Relaxed crystal structures

Ge3As2Se6 (R-3m), relaxed in optB86b-vdW:
{"group": "R-3m", "cell": {"a": 3.894, "c": 56.854}, "sites": [["Ge", "3a", 0, 0, 0], ["Ge", "6c", 0, 0, 0.2744], ["As", "6c", 0, 0, 0.4516], ["Se", "6c", 0, 0, 0.0874], ["Se", "6c", 0, 0, 0.1902], ["Se", "6c", 0, 0, 0.3625]]}

BeGeAs2 (I-42d), relaxed in optB86b-vdW:
{"group": "I-42d", "cell": {"a": 5.41, "c": 10.881}, "sites": [["Be", "4a", 0, 0, 0], ["Ge", "4b", 0, 0, 0.5], ["As", "8d", 0.2182, 0.25, 0.125]]}

LiGe3AsTe5 (R3m), relaxed in optB86b-vdW:
{"group": "R3m", "cell": {"a": 4.178, "c": 52.505}, "sites": [["Li", "3a", 0, 0, 0], ["Ge", "3a", 0, 0, 0.2], ["Ge", "3a", 0, 0, 0.3974], ["Ge", "3a", 0, 0, 0.7985], ["As", "3a", 0, 0, 0.6022], ["Te", "3a", 0, 0, 0.1027], ["Te", "3a", 0, 0, 0.3012], ["Te", "3a", 0, 0, 0.5039], ["Te", "3a", 0, 0, 0.7013], ["Te", "3a", 0, 0, 0.9048]]}

LiGe3AsTe5 (Cm), relaxed in optB86b-vdW:
{"group": "Cm", "cell": {"a": 14.062, "b": 4.173, "c": 10.428, "beta": 120.43}, "sites": [["Li", "2a", 0, 0, 0], ["As", "2a", 0.1927, 0, 0.7986], ["Ge", "2a", 0.3956, 0, 0.596], ["Ge", "2a", 0.6066, 0, 0.403], ["Ge", "2a", 0.8007, 0, 0.1857], ["Te", "2a", -0.0044, 0, 0.5178], ["Te", "2a", 0.1949, 0, 0.3102], ["Te", "2a", 0.3964, 0, 0.1038], ["Te", "2a", 0.6009, 0, 0.9113], ["Te", "2a", 0.7927, 0, 0.7169]]}

MgGeAs2 (I-42d), relaxed in optB86b-vdW:
{"group": "I-42d", "cell": {"a": 5.988, "c": 11.139}, "sites": [["Mg", "4a", 0, 0, 0], ["Ge", "4b", 0, 0, 0.5], ["As", "8d", 0.2732, 0.25, 0.125]]}
